Relaxed surfaces of GaSc7As8O32 (C2/m)

Miller indices refer to the conventional cell with roughly a = 16.4 Å, b = 11.0 Å, c = 6.6 Å, beta = 90.1°. A slab's termination, or an adsorbate's site, needn't be the most stable one. Unless it was free, the lattice is the bulk crystal's, which may come from another functional.

A (11-1) slab (16 As, 2 Ga, 64 O and 14 Sc atoms), relaxed in r2SCAN with the first 48 atoms held:
96
Lattice="9.8969 0 0 3.7158 11.2993 0 0 0 26.615" pbc="T T F"
O 1.648 2.692 11.102
O 6.624 2.661 11.068
O 2.778 5.783 11.219
O 7.731 5.781 11.236
O 4.287 11.248 11.282
O 9.261 11.265 11.358
O 3.524 8.624 11.498
O 8.468 8.654 11.517
As 4.386 5.304 11.57
As 9.338 5.31 11.62
Sc 4.937 1.941 11.966
Sc 9.885 1.941 11.966
Sc 6.795 7.59 11.966
Sc 11.743 7.59 11.966
As 4.251 9.87 12.311
O 5.121 6.527 12.415
O 10.065 6.556 12.434
As 9.203 9.876 12.362
O 4.328 3.915 12.573
O 9.302 3.933 12.649
O 5.858 9.399 12.696
O 10.811 9.398 12.712
O 8.226 1.189 12.829
O 3.25 1.22 12.864
O 3.5 10.277 13.738
O 8.459 10.292 13.786
O 0.89 2.144 13.946
O 5.914 2.116 13.92
O 7.4 7.542 14.043
O 12.293 7.501 14.045
O 6.589 4.933 14.174
O 11.442 4.875 14.23
As 2.495 1.631 14.288
As 7.53 1.649 14.26
Sc 4.925 3.881 14.655
Ga 9.873 3.881 14.655
Sc 6.783 9.531 14.655
Sc 11.731 9.531 14.655
As 7.355 6.131 15.023
O 3.261 2.829 15.136
O 8.304 2.887 15.081
As 2.32 6.113 15.051
O 2.45 0.221 15.268
O 7.454 0.261 15.266
O 3.936 5.646 15.39
O 8.96 5.618 15.365
O 5.106 8.77 15.525
O 10.066 8.784 15.572
O 6.893 7.276 7.814
O 12.137 7.396 7.955
O 4.994 9.442 8.375
O 10.138 9.542 8.358
O 6.654 1.24 8.725
As 6.454 8.657 8.69
O 1.562 1.067 8.789
O 2.437 3.782 8.799
O 7.455 3.917 8.794
As 11.56 8.764 8.788
O 7.527 9.92 8.89
O 12.496 10.145 9.168
Sc 9.111 11.084 9.237
Sc 1.886 5.683 9.306
Sc 6.798 5.71 9.292
Ga 4.278 10.902 9.326
As 7.441 2.431 9.63
As 2.385 2.307 9.654
O 3.953 1.707 9.996
O 5.05 5.055 10.044
O 8.999 1.959 10.062
O 10.05 5.082 10.105
O 6.161 7.749 10.117
O 11.092 7.792 10.131
O 10.502 3.771 16.41
O 5.635 3.738 16.477
O 6.667 6.399 16.538
O 11.57 6.414 16.573
O 7.726 9.743 16.62
O 12.679 9.728 16.611
As 4.335 9.087 16.981
As 9.267 9.083 17.013
Sc 2.787 0.367 17.347
Sc 9.843 5.732 17.315
Sc 4.93 5.754 17.311
Sc 7.711 0.358 17.362
O 9.321 1.465 17.588
O 4.391 1.487 17.66
As 10.32 2.791 17.814
O 4.249 7.59 17.787
O 9.154 7.581 17.798
As 5.404 2.803 17.904
O 5.15 10.259 17.88
O 10.081 10.252 17.916
O 1.893 2.054 18.113
O 6.86 2.042 18.22
O 9.833 4.139 18.732
O 4.89 4.178 18.767

A (100) slab (16 As, 2 Ga, 64 O and 14 Sc atoms), relaxed in r2SCAN with the first 44 atoms held:
96
Lattice="6.6331 0 0 0 11.04 0 0 0 31.3288" pbc="T T F"
O 1.654 4.138 11.75
O 1.654 6.902 11.75
O 1.595 1.331 11.757
O 1.595 9.709 11.757
As 1.623 2.738 12.745
As 1.623 8.302 12.745
O 6.402 0 13.448
O 3.583 0 13.555
O 3.021 2.74 13.646
O 3.582 5.52 13.576
O 6.381 5.52 13.575
O 3.021 8.3 13.646
O 0.237 2.773 13.65
O 0.237 8.267 13.65
As 5.015 0 14.388
As 4.983 5.52 14.466
O 5.018 1.38 15.407
O 5.018 9.659 15.407
O 4.984 4.13 15.47
O 4.984 6.91 15.47
Sc 0.018 2.76 15.664
Sc 3.334 2.76 15.664
Sc 0.018 8.28 15.664
Sc 3.334 8.28 15.664
O 1.684 1.39 15.859
O 1.65 4.139 15.922
O 1.65 6.9 15.922
O 1.684 9.65 15.859
As 1.685 0 16.863
As 1.653 5.52 16.941
O 6.431 2.747 17.678
O 3.647 2.78 17.683
O 3.647 8.26 17.683
O 6.431 8.293 17.678
O 0.287 0 17.754
O 3.086 0 17.753
O 3.085 5.52 17.774
O 0.266 5.52 17.88
As 5.045 2.782 18.584
As 5.045 8.257 18.584
O 5.015 1.382 19.579
O 5.074 4.189 19.572
O 5.074 6.851 19.572
O 5.015 9.658 19.579
O 1.55 6.522 7.349
O 1.847 0.898 7.721
O 1.08 9.319 7.664
O 1.723 3.813 7.901
Sc 0.108 7.676 8.177
As 1.735 5.353 8.534
As 1.619 10.548 8.646
O 4.713 8.048 8.788
Sc 1.476 2.265 9.085
O 6.173 2.822 9.408
O 0.31 5.702 9.457
O 3.05 5.537 9.555
O 2.996 10.332 9.583
O 0.419 0.169 9.719
O 3.358 2.389 9.953
O 0.267 8.315 10.067
As 5.244 8.294 10.359
As 4.919 2.676 10.472
O 4.942 6.914 11.345
O 4.999 9.695 11.304
O 5.133 1.263 11.431
O 4.956 4.137 11.376
Sc 6.63 5.545 11.532
Sc 3.312 5.553 11.547
Sc 3.328 11.029 11.488
Ga 0.026 10.983 11.573
Sc 0.038 0.025 19.797
Sc 3.356 0.033 19.781
Ga 0.009 5.463 19.756
Sc 3.341 5.509 19.841
O 1.535 6.783 19.898
O 1.726 1.394 19.984
O 1.669 4.175 20.024
O 1.712 9.657 19.953
As 1.75 8.196 20.857
As 1.424 2.774 20.97
O 6.401 2.796 21.262
O 3.31 7.909 21.376
O 6.25 5.689 21.61
O 3.672 4.812 21.745
O 3.618 0.017 21.774
O 6.358 0.182 21.872
O 0.495 8.342 21.92
Sc 5.192 7.785 22.243
O 1.955 2.528 22.541
As 5.049 5.028 22.683
As 4.933 10.872 22.795
Sc 6.56 2.156 23.152
O 4.945 9.333 23.427
O 4.821 6.418 23.608
O 5.589 3.799 23.665
O 5.119 1.002 23.98

A (111) slab (16 As, 2 Ga, 64 O and 14 Sc atoms), relaxed in r2SCAN with the first 47 atoms held:
96
Lattice="9.8969 0 0 -3.7629 11.3249 0 0 0 24.6694" pbc="T T F"
O 2.896 2.744 10.155
O 7.75 2.815 10.192
O 0.276 11.012 10.266
O 5.219 10.996 10.27
O 1.83 5.518 10.386
O 6.752 5.451 10.426
As 0.694 0.154 10.615
As 5.646 0.2 10.594
O 1.028 8.128 10.552
O 5.965 8.087 10.581
Sc 1.233 3.529 11.004
Ga 6.181 3.529 11.004
Sc -0.649 9.192 11.004
Sc 4.3 9.192 11.004
As 1.771 6.905 11.392
As 6.716 6.859 11.413
O 2.634 10.296 11.426
O -2.325 10.255 11.455
O 0.636 1.541 11.621
O 5.61 1.607 11.581
O -1.574 7.371 11.741
O 3.38 7.387 11.737
O 4.612 4.244 11.815
O -0.431 4.314 11.852
O 1.037 6.484 12.817
O 2.222 3.382 12.91
O 7.094 3.398 12.875
O 5.99 6.475 12.851
O -0.032 9.231 13.085
O 4.861 9.246 13.122
O 7.852 0.525 13.243
As 3.837 3.851 13.247
O 2.932 0.502 13.283
As -1.197 3.883 13.256
Sc 1.244 1.58 13.687
Sc 6.193 1.58 13.687
Sc -0.637 7.243 13.687
Sc 4.311 7.243 13.687
O 4.534 2.635 14.131
O -0.443 2.658 14.091
As -0.077 10.603 14.118
As 4.785 10.635 14.127
O 3.762 5.24 14.252
O -1.242 5.255 14.29
O 2.633 8.01 14.523
O -3.496 11.103 14.464
O 1.528 11.088 14.499
O -0.603 9.482 6.885
O 4.338 9.492 6.877
O 2.385 7.349 7.428
O 7.334 7.343 7.467
As 3.835 8.12 7.747
O 2.892 4.269 7.842
O 7.766 4.279 7.798
As -1.108 8.113 7.762
O 3.795 1.605 7.89
O 8.677 1.624 7.945
O -0.086 6.806 8.026
O 4.849 6.808 8.011
Sc 1.523 5.687 8.302
Sc 6.44 5.69 8.343
Sc -0.657 11.083 8.335
Sc 4.279 11.082 8.337
As 3.704 3.082 8.731
As 8.553 3.122 8.737
O 1.371 0.411 9.095
O 6.309 0.42 9.063
O 0.222 3.734 9.085
O 5.251 3.723 9.138
O -1.335 9.064 9.179
O 3.613 9.056 9.175
O -2.308 7.955 14.577
O 7.11 2.156 15.326
O 1.882 1.72 15.534
O 0.272 7.216 15.586
O -0.78 10.338 15.619
O 5.242 7.003 15.661
O 4.113 10.43 15.666
As 6.81 7.615 16.018
As 1.833 7.701 15.965
Ga 2.369 10.765 16.234
Sc -1.288 4.719 16.422
Sc 3.946 5.068 16.372
Sc -2.527 10.962 16.373
O 0.405 3.813 16.742
O 5.453 3.824 16.714
As 6.501 2.514 16.846
O 2.615 6.494 16.843
O 6.728 9.102 16.844
O 7.587 6.381 16.883
O 1.788 9.164 16.876
As 1.569 2.617 16.963
O 5.922 0.956 17.329
O 2.942 3.51 17.28
O 7.803 3.236 17.621
O 1.14 1.213 17.82

A (201) slab (16 As, 2 Ga, 64 O and 14 Sc atoms), relaxed in r2SCAN with the first 32 atoms held:
96
Lattice="11.04 0 0 -5.52 10.5803 0 0 0 24.991" pbc="T T F"
As -2.782 8.345 10.717
As 2.782 8.345 10.717
Sc 2.76 1.11 11.229
Sc 8.28 1.11 11.229
Sc 0 6.4 11.229
Ga 5.52 6.4 11.229
As 2.782 4.454 11.741
As 8.257 4.454 11.741
O 2.78 2.874 12.258
O 8.26 2.874 12.258
O 4.189 5.24 12.341
O 6.851 5.24 12.341
O -1.382 5.208 12.391
O 1.382 5.208 12.391
O -2.747 8.174 12.364
O 2.747 8.174 12.364
O 1.39 0.22 12.632
O 9.65 0.22 12.632
O 5.52 7.722 12.6
O 4.139 0.248 12.699
O 6.9 0.248 12.699
O 0 2.575 12.738
O 0 7.807 12.696
O 5.52 2.59 12.751
As 0 1.001 13.264
As 5.52 1.041 13.338
Sc 0 4.309 13.804
Sc 5.52 4.309 13.804
Sc -2.76 9.6 13.804
Sc 2.76 9.6 13.804
As 0 7.618 14.343
As 5.52 7.578 14.269
O -1.525 5.128 7.342
O 1.252 4.571 7.367
O 6.74 4.593 7.511
O 4.003 5.166 7.495
O 0.243 7.193 7.601
O 5.776 7.211 7.734
As -0.009 5.524 7.927
O -0.973 2.535 8.029
O 4.508 2.505 8.072
As 5.508 5.56 8.102
O 0.06 10.512 8.24
Sc 2.835 3.754 8.309
Sc 8.381 3.767 8.309
O -5.491 10.532 8.281
Sc 0.321 8.672 8.858
As -0.071 1.505 8.984
As 5.447 1.466 8.984
Sc 5.864 8.723 8.957
O 1.523 2.012 9.402
O 7.026 1.998 9.407
O -0.079 5.318 9.607
O 5.428 5.277 9.788
O 2.756 4.625 10.095
O 8.314 4.622 10.091
O 1.518 7.411 10.082
O -1.237 7.944 10.098
O -3.313 9.817 10.077
O 2.333 9.85 10.107
O 6.993 7.357 10.168
O 4.332 7.884 10.164
O 4.544 1.189 10.38
O 10.057 1.31 10.38
O -1.886 4.054 14.638
O 0.093 0.858 14.926
O 5.723 6.038 14.878
O -1.517 8.149 14.89
O 4.04 8.173 14.864
O 5.641 0.799 14.978
O 0.301 6.109 14.968
O -4.203 8.418 14.97
O 1.287 8.538 14.995
O 1.314 3.543 15.072
O 4.09 3.637 15.109
O 8.464 0.114 15.432
O 2.99 0.165 15.373
As 2.686 3.916 16.017
O 6.989 3.196 16.076
As 8.596 3.911 16.205
Sc 2.599 7.446 16.195
Sc -2.81 7.46 16.321
O 2.802 5.556 16.476
Ga 6.145 1.536 16.601
Sc 0.451 1.78 16.755
O -2.699 5.532 16.75
As 3.204 0.06 17.05
O -1.29 3.079 17.077
As 3.16 10.514 17.104
O 2.296 2.939 17.297
O -2.193 8.949 17.418
O 4.595 0.932 17.502
O 2.928 8.856 17.483
O 10.171 0.417 17.621
O 1.747 0.491 17.727
O 7.369 0.795 17.752
